Relaxed structures: amorphous Si73Ba15La12 oxynitride with 35% N

A learned potential made each cell by melting and quenching, and DFT then relaxed it at 0 K.

A cell of the glass, with its volume free (Ba6La5N21O40Si29), relaxed in r2SCAN+rVV10:
101
Lattice="11.3475 0 0 0 11.3475 0 0 0 11.3475" pbc="T T T"
Si 4.322 3.238 0.129
Si 8.321 6.848 0.08
Ba 9.856 1.756 0.208
O 2.455 8.183 0.53
La 10.038 9.292 0.452
N 0.517 5.016 0.687
O 3.634 1.877 0.758
Si 2.089 4.77 1.078
N 5.156 6.977 1.094
N 5.51 10.563 1.108
Si 6.96 0.102 1.179
Si 2.012 2.037 1.196
O 5.083 3.984 1.39
O 8.34 10.695 1.54
O 11.178 11.013 1.482
Si 3.502 7.535 1.556
N 8.039 6.656 1.751
N 3.051 5.897 1.948
O 2.073 3.421 2.049
Si 4.722 5.479 1.962
O 8.879 3.35 2.187
O 6.967 1.388 2.33
La 10.122 5.519 2.327
Si 6.529 7.079 2.26
O 1.926 0.908 2.359
Si 5.265 9.701 2.512
N 3.816 8.747 2.743
Si 0.633 11.302 2.813
O 6.481 8.604 2.853
O 10.803 7.712 2.986
Si 7.896 2.511 3.118
N 5.734 5.884 3.298
Ba 4.371 1.828 3.428
O 1.416 10.018 3.413
O 5.354 10.775 3.77
O 6.748 3.351 3.941
Si 2.603 9.086 3.965
N 11.103 0.444 4.124
Ba 8.653 9.647 4.118
O 8.798 1.855 4.362
Si 0.249 7.492 4.424
O 11.144 3.237 4.5
Si 5.881 4.645 4.546
N 1.942 7.645 4.503
O 0.017 5.797 4.591
N 4.266 4.128 4.698
Si 10.43 1.767 4.844
N 3.402 9.751 5.312
Si 4.996 10.336 5.348
La 4.287 7.312 5.431
Si 0.246 4.467 5.526
N 10.73 8.458 5.539
N 6.082 9.088 5.645
N 6.588 5.197 5.936
O 1.838 4.267 6.041
La 0.823 10.681 6.117
O 2.409 1.035 6.215
Si 3.49 4.152 6.167
N 5.217 0.449 6.297
O 10.446 1.473 6.437
Ba 8.084 2.952 6.812
N 10.6 4.4 6.847
O 8.373 8.563 6.947
Si 3.79 1.242 6.965
Si 10.003 8.34 7.038
O 4.1 5.434 7.068
O 3.828 2.874 7.18
Si 6.716 8.701 7.163
Si 5.815 5.645 7.348
N 5.951 7.275 7.74
O 10.615 9.645 7.839
O 10.408 7.027 7.903
Si 5.698 0.041 7.974
Si 10.171 5.432 8.057
Ba 0.867 2.625 8.294
O 8.572 5.276 8.337
N 6.26 9.888 8.338
O 0.967 0.056 8.514
O 4.116 0.544 8.465
O 6.61 1.291 8.541
O 6.133 4.656 8.608
Si 11.266 10.357 9.203
O 10.926 4.87 9.426
Si 7.545 4.691 9.462
O 3.313 8.47 9.541
N 8.013 3.153 9.88
Si 6.79 2.043 10.001
O 1.281 6.649 10.042
La 5.663 8.146 10
O 10.062 10.985 10.077
N 0.722 9.293 10.224
Si 1.908 8.121 10.274
O 5.315 2.701 10.364
O 7.307 5.831 10.592
Ba 2.906 10.998 10.623
Si 11.328 5.87 10.693
O 7.843 8.326 10.928
O 7.151 0.91 11.104
O 3.087 4.241 11.12
O 1.15 1.846 11.235
N 9.98 6.694 11.255

A cell of the glass, with its volume free (Ba6La5N21O38Si28), relaxed in r2SCAN+rVV10:
98
Lattice="11.2851 0 0 0 11.2851 0 0 0 11.2851" pbc="T T T"
N 6.224 1.289 0.042
Ba 8.055 9.414 0.024
Si 4.784 0.372 0.102
O 10.858 0.15 0.196
N 1.951 6.668 0.222
N 2.913 3.995 0.273
Si 5.705 7.201 0.451
N 3.378 1.231 0.638
Si 0.152 1.721 0.565
N 10.008 2.636 0.779
Si 4.52 4.411 0.89
O 8.918 4.921 0.862
Si 0.174 10.137 0.943
Si 10.395 4.253 1.022
N 4.491 6.143 1
Si 3.025 9.549 0.996
N 4.574 10.323 1.178
Si 8.017 6.192 1.366
La 7.461 2.822 1.473
N 1.701 10.413 1.633
Si 2.994 6.701 1.694
O 6.089 8.181 1.767
Si 2.372 0.725 1.939
O 10.284 9.77 2.03
N 1.013 1.721 2.068
N 8.779 7.438 2.208
N 3.42 8.341 2.16
O 10.991 4.854 2.405
Si 4.971 9.191 2.386
N 4.808 3.786 2.48
O 7.098 5.362 2.543
Si 10.01 8.324 2.814
N 2.218 5.76 2.873
O 0.172 7.57 2.919
Si 0.597 5.991 3.186
O 3.194 0.72 3.339
Si 5.732 4.821 3.446
La 2.323 3.283 3.563
O 5.632 9.724 3.735
O 8.005 1.934 3.79
Ba 10.463 0.798 4.183
N 5.248 6.183 4.255
La 7.119 7.652 4.256
O 9.629 9.017 4.253
O 6.419 3.817 4.582
Ba 1.995 9.276 4.563
O 0.222 3.087 4.749
O 0.087 5.682 4.726
Si 7.819 3.093 4.92
O 9.066 4.137 4.886
La 4.873 0.74 4.99
Si 10.644 4.311 5.361
O 3.08 7.351 5.506
O 2.894 2.095 5.667
Si 4.453 6.55 5.697
O 1.108 0.054 5.824
Si 9.689 8.649 5.894
O 4.282 10.109 6.015
O 8.577 7.51 6.053
O 5.572 7.732 6.268
O 11.208 8.519 6.346
O 7.637 2.502 6.431
O 9.069 10.114 6.465
Si 1.865 1.254 6.624
O 10.685 4.543 6.949
O 4.362 5.486 6.897
Si 5.128 9.142 6.963
Ba 1.485 6.298 7.145
N 5.383 1.152 7.339
O 0.693 1.982 7.464
O 6.582 9.716 7.452
Si 6.896 1.739 7.686
O 2.777 0.511 7.838
Si 8.08 10.265 7.788
O 7.994 0.59 8.086
O 4.187 8.719 8.246
Ba 0.24 10.25 8.344
Si 4.212 0.874 8.542
Ba 6.099 5.596 8.675
La 11.104 3.376 8.922
O 6.792 2.801 8.961
O 1.005 7.831 9.043
O 8.835 9.573 9.007
O 1.686 4.836 9.261
N 4.097 2.267 9.595
Si 4.212 9.275 9.772
N 4.604 10.929 9.771
Si 5.704 2.583 10.246
N 1.146 2.093 10.501
Si 1.453 7.986 10.541
O 5.293 8.255 10.509
N 2.748 9.127 10.656
Si 2.784 2.403 10.804
Si 1.745 5.08 10.855
N 5.792 3.996 11.123
O 0.112 4.78 11.145
N 7.205 6.689 11.267
O 0.193 8.844 11.256

A cell of the glass, with its volume free (Ba6La4N20O38Si28), relaxed in r2SCAN+rVV10:
96
Lattice="10.9594 0 0 0 10.9594 0 0 0 10.9594" pbc="T T T"
O 4.626 4.426 0.039
O 9.142 2.953 0.061
Si 8.547 1.393 0.222
O 7.585 5.08 0.179
O 2.418 1.37 0.32
O 2.034 4.606 0.33
O 10.279 5.347 0.367
Si 10.662 10.187 0.401
La 0.688 2.772 0.456
O 5.344 1.143 0.699
Si 8.967 4.521 0.698
Si 3.443 4.541 1.079
O 9.434 9.342 1.116
N 2.916 9.624 1.233
Si 2.328 0.196 1.387
La 6.231 3.365 1.399
O 0.608 0.034 1.537
La 0.969 6.455 1.561
N 8.026 1.221 1.761
O 3.389 5.877 2.046
O 3.525 3.291 2.162
Ba 5.493 9.991 2.191
O 8.841 4.291 2.355
O 0.464 3.938 2.671
Si 9.245 9.099 2.775
O 2.83 0.873 2.884
N 5.912 5.046 2.876
N 10.32 7.832 3.11
Si 4.578 5.891 3.212
Si 8.646 1.065 3.28
Si 3.567 2.265 3.389
Si 10.031 3.854 3.474
N 7.682 8.862 3.454
O 4.742 7.527 3.566
O 5.143 1.954 3.699
N 9.519 10.583 3.656
O 9.67 2.262 3.784
Ba 7.75 6.227 4.222
O 1.259 6.546 4.34
N 7.394 0.731 4.501
O 3.727 5.385 4.526
Ba 0.796 0.67 4.593
Si 0.123 7.728 4.573
O 2.798 2.713 4.743
Si 8.09 10.046 4.666
O 9.858 4.709 4.818
Si 6.127 1.743 5.033
O 1.077 9.042 4.979
O 4.838 9.668 4.977
Si 4.665 8.027 5.111
Si 2.504 6.057 5.331
O 6.687 3.187 5.54
O 5.93 7.465 5.909
N 3.171 7.598 5.887
O 10.218 7.493 5.975
Si 2.214 3.292 6.198
N 8.475 9.7 6.244
N 5.171 1.135 6.318
Si 2.101 8.887 6.261
N 1.954 4.949 6.436
Si 4.619 10.497 6.388
N 0.773 2.424 6.603
N 2.935 10.367 6.642
Si 9.023 8.295 6.966
Si 6.886 3.835 7.057
O 6.162 5.274 7.053
La 10.412 4.943 7.214
Si 6.42 6.872 7.395
N 8.098 6.992 7.449
O 8.422 3.65 7.477
N 3.132 2.657 7.61
O 5.38 9.728 7.561
N 1.256 8.943 7.72
Ba 8.988 0.892 7.789
Si 4.699 1.996 7.794
Si 1.51 2.132 8.127
O 5.908 3.026 8.067
Si 2.324 10.185 8.285
O 9.687 8.879 8.43
O 1.505 0.584 8.685
N 5.513 7.381 8.732
O 0.17 6.674 8.794
Ba 3.317 5.64 8.945
Si 0.212 8.273 8.879
Si 5.088 9.012 9.04
O 4.814 0.995 9.054
O 0.715 3.106 9.139
N 3.367 9.387 9.363
O 7.389 1.198 10.024
Ba 7.84 7.516 10.249
N 6.025 9.762 10.247
Si 5.821 0.487 10.277
N 0.661 9.143 10.38
O 9.848 0.488 10.597
O 2.467 7.252 10.845
Si 2.474 8.856 10.774

A cell of the glass, with its volume free (Ba5La5N21O39Si29), relaxed in r2SCAN+rVV10:
99
Lattice="10.9917 0 0 0 10.9917 0 0 0 10.9917" pbc="T T T"
Si 6.193 7.568 0.389
La 6.667 0.582 0.586
N 10.621 1.415 0.571
Si 2.121 10.215 0.632
O 10.249 4.094 0.662
N 5.298 6.152 0.66
N 5.518 9.08 0.731
O 2.137 4.131 0.755
N 8.922 9.96 0.796
Si 9.466 2.657 0.896
O 5.379 3.525 0.964
O 0.555 9.87 1.004
Ba 3.087 7.059 1.275
Si 10.296 10.89 1.348
Si 0.645 4.576 1.381
O 0.708 6.148 1.539
O 7.486 7.515 1.463
Ba 3.557 2.04 1.827
Si 8.459 8.744 1.892
N 3.108 10.066 1.926
Si 4.745 9.644 2.109
O 9.749 7.763 2.342
O 9.006 2.432 2.538
O 5.515 0.014 2.686
O 0.618 3.714 2.713
N 10.426 0.174 3.042
Ba 6.61 4.953 2.977
O 4.777 8.474 3.323
O 8.184 9.441 3.353
Si 9.673 1.564 3.847
O 2.156 2.002 3.946
O 2.492 7.306 3.887
Si 9.984 7.399 3.926
O 0.007 6.147 3.974
Si 1.175 3.219 4.126
O 4.562 3.329 4.204
Si 9.513 10.149 4.178
N 4.617 5.943 4.535
Si 4.085 7.532 4.515
Si 1.462 6.266 4.65
O 10.69 2.63 4.745
N 10.513 8.811 4.735
Ba 2.318 10.626 4.658
N 2.033 4.634 4.796
O 8.683 6.777 4.765
N 8.803 0.527 4.908
Si 3.793 4.583 5.049
La 6.409 10.628 5.123
Si 5.101 2.588 5.621
N 6.756 2.497 5.665
O 4.432 1.112 5.86
N 4.102 8.489 5.889
O 7.727 8.92 5.93
O 1.153 7.141 5.988
Si 8.412 7.523 6.23
Si 0.244 8.428 6.495
N 4.224 3.814 6.611
O 0.506 10.058 6.65
O 1.609 1.417 6.848
Si 7.346 1.884 7.113
O 9.779 7.977 7.063
Si 4.662 7.906 7.337
O 6.694 0.392 7.396
O 8.927 1.807 7.443
La 10.833 2.931 7.44
O 2.543 5.562 7.515
N 7.947 6.399 7.474
Si 1.104 0.167 7.716
O 10.79 5.539 7.706
N 5.128 6.261 7.807
O 6.154 8.452 7.777
Si 4.054 4.962 7.92
N 1.047 8.026 8.226
Si 1.255 6.282 8.271
O 2.498 10.426 8.263
La 4.126 1.529 8.439
Si 9.277 5.786 8.423
Si 6.587 6.954 8.387
Ba 8.68 10.155 8.361
O 6.728 2.69 8.456
O 3.781 8.253 8.667
O 8.935 4.208 8.788
N 0.061 0.537 8.949
Si 2.357 8.897 8.862
N 1.373 2.898 9.505
Si 7.655 3.474 9.573
N 3.935 4.302 9.581
O 9.434 6.696 9.71
O 6.652 4.719 9.899
N 1.468 5.826 9.876
O 6.892 7.439 9.904
Si 2.188 4.287 10.073
Si 0.742 1.463 10.197
O 4.972 0.948 10.31
O 2.226 8.993 10.498
Si 5.278 4.677 10.819
O 2.09 0.679 10.876
N 8.123 2.535 10.883
La 10.913 7.586 10.973

A cell of the glass, with its volume free (Ba6La5N21O38Si28), relaxed in r2SCAN+rVV10:
98
Lattice="11.0183 0 0 0 11.0183 0 0 0 11.0183" pbc="T T T"
Si 7.337 1.135 0.14
Si 0.195 4.948 0.089
O 5.713 8.226 0.062
Si 4.533 2.495 0.291
Si 0.633 10.989 0.334
Si 8.553 6.141 0.368
O 4.73 4.142 0.523
N 9.806 5.21 1.066
Si 2.265 7.067 1.149
O 2.073 10.921 1.194
N 10.66 0.967 1.336
N 1.186 5.765 1.291
N 3.911 6.615 1.408
Si 4.92 8.068 1.433
O 4.118 9.52 1.502
Ba 8.971 9.557 1.518
O 4.275 1.676 1.675
O 7.982 6.862 1.736
O 7.226 0.856 1.759
Si 4.455 4.994 1.912
O 1.974 8.321 2.224
La 1.839 2.285 2.334
Si 2.678 9.839 2.295
Ba 8.464 3.058 2.4
O 6.044 5.199 2.462
Si 10.925 5.385 2.464
Si 6.781 6.586 2.776
N 5.783 7.942 2.856
O 0.037 3.846 2.995
N 3.496 4.208 3.004
La 5.454 0.505 3.31
O 10.602 6.392 3.657
N 3.003 10.532 3.745
O 7.496 9.683 3.826
O 6.65 2.334 4.061
O 7.292 6.884 4.307
O 3.661 1.893 4.446
Si 6.455 8.417 4.44
O 1.063 1.202 4.628
Si 3.676 3.616 4.579
Si 2.564 0.65 4.916
O 8.095 4.402 4.953
Si 6.758 3.492 5.187
Ba 2.775 7.048 5.223
O 5.084 8.936 5.177
O 9.825 8.998 5.184
Si 8.4 9.704 5.244
N 5.167 4.157 5.39
Ba 10.663 3.103 5.545
N 2.289 3.897 5.468
La 9.305 6.636 5.544
O 8.572 0.303 5.623
N 7.295 8.701 6.077
O 6.029 0.097 6.322
O 1.815 8.997 6.419
O 7.249 2.536 6.537
N 2.828 0.398 6.633
Si 7.386 0.931 6.608
Si 5.801 9.435 6.775
N 0.538 5.28 6.948
Si 4.737 4.306 7.077
Si 2.035 4.399 7.066
Ba 0.018 10.673 7.154
Si 2.9 9.742 7.354
O 4.52 2.686 7.459
N 3.42 5.276 7.516
Si 3.238 1.713 7.744
N 4.387 9.067 7.669
O 6.053 4.856 7.848
O 9.373 6.571 8.045
O 8.092 0.663 8.072
N 1.9 2.846 8.124
O 9.57 3.924 8.182
Si 10.482 5.239 8.21
O 6.563 9.614 8.347
O 9.104 9.262 8.574
O 0.269 8.027 8.77
O 2.185 9.684 8.915
O 3.57 0.844 9.044
La 7.449 3.463 9.049
Si 7.879 10.283 8.976
Si 9.71 7.827 9.07
Ba 4.838 6.499 9.408
O 0.115 5.641 9.664
Si 1.586 2.44 9.791
N 0.563 1.023 9.928
Si 1.245 8.74 9.874
La 4.877 10.329 9.995
N 5.889 1.847 10.509
O 7.501 5.337 10.52
O 9.118 7.461 10.538
N 7.561 10.59 10.542
O 2.28 7.665 10.614
N 8.676 2.193 10.779
O 2.924 2.574 10.781
N 0.443 3.308 10.837
Si 10.333 1.93 10.952
N 0.222 9.431 10.982

A cell of the glass, with its volume free (Ba6La4N20O38Si28), relaxed in r2SCAN+rVV10:
96
Lattice="11.0233 0 0 0 11.0233 0 0 0 11.0233" pbc="T T T"
Si 8.126 0.671 0.246
O 6.035 8.953 0.163
Si 3.443 3.954 0.339
O 0.112 6.073 0.45
Ba 3.043 9.385 0.493
N 0.672 1.017 0.847
O 7.004 6.641 0.846
O 2.418 6.839 0.929
O 0.004 3.63 1.086
O 4.239 5.124 1.135
Si 7.755 5.082 1.124
Ba 9.516 8.236 1.157
O 2.656 2.994 1.41
Si 6.152 7.942 1.505
Si 1.081 2.569 1.623
Si 10.672 5.104 1.715
N 8.447 0.36 1.824
O 6.825 4.138 1.981
N 9.112 5.53 1.961
Si 3.659 6.426 1.95
N 4.623 7.747 2.032
Ba 5.626 2.031 2.056
Si 0.99 0.378 2.519
O 2.463 10.748 2.579
O 7.119 8.581 2.719
O 0.559 5.171 3.061
Si 9.217 0.265 3.248
N 0.922 1.971 3.191
N 10.788 10.434 3.206
O 3.048 5.954 3.34
O 5.743 10.773 3.441
O 10.256 7.789 3.616
O 9.303 1.744 3.989
Si 6.867 9.721 3.964
Si 1.781 5.304 4.16
Si 0.037 9.014 4.195
Ba 8.25 5.76 4.506
O 1.673 8.873 4.482
N 8.38 10.345 4.464
La 3.754 10.431 4.638
N 2.387 3.817 4.713
Si 1.416 2.476 4.783
O 5.676 6.168 5.041
O 2.173 1.135 5.329
O 3.916 8.007 5.385
Si 9.52 2.066 5.547
N 1.53 6.302 5.481
N 6.329 9.084 5.468
Si 2.285 7.761 5.621
Si 5.5 7.559 5.822
O 10.525 9.317 5.775
N 10.968 2.891 5.889
Si 9.147 10.21 5.995
O 8.215 2.917 6.056
La 4.11 4.546 6.233
O 9.69 0.676 6.392
O 9.842 5.356 6.55
O 5.611 2.439 6.674
O 3.943 10.437 6.982
Si 6.968 3.226 7.087
Si 10.569 4.055 7.133
O 6.577 4.753 7.234
N 1.97 8.36 7.166
Si 6.788 9.126 7.268
N 6.141 7.593 7.407
Ba 1.452 0.232 7.522
N 8.463 9.648 7.457
La 10.914 7.173 7.558
O 3.61 6.099 7.867
O 0.889 4.501 7.977
O 2.996 2.927 8.182
Si 2.763 7.417 8.342
O 9.645 3.585 8.439
Si 4.298 9.855 8.435
O 7.32 2.668 8.643
N 6.007 10.073 8.591
La 4.987 1.704 8.933
Si 1.766 3.567 9.005
O 3.925 8.381 9.054
Si 9.33 9.801 9.078
O 9.922 8.344 9.32
Ba 5.822 6.046 9.374
N 1.524 7.152 9.435
O 10.598 10.928 9.39
O 0.813 2.257 9.493
O 3.553 10.887 9.472
Si 8.584 3.188 9.601
Si 6.587 10.189 10.227
N 2.233 4.576 10.327
N 8.29 10.182 10.321
Si 10.825 1.279 10.384
N 9.19 1.87 10.515
O 8.026 4.446 10.551
O 4.605 3.128 10.657
Si 1.565 6.143 10.72
N 6.417 0.741 10.88
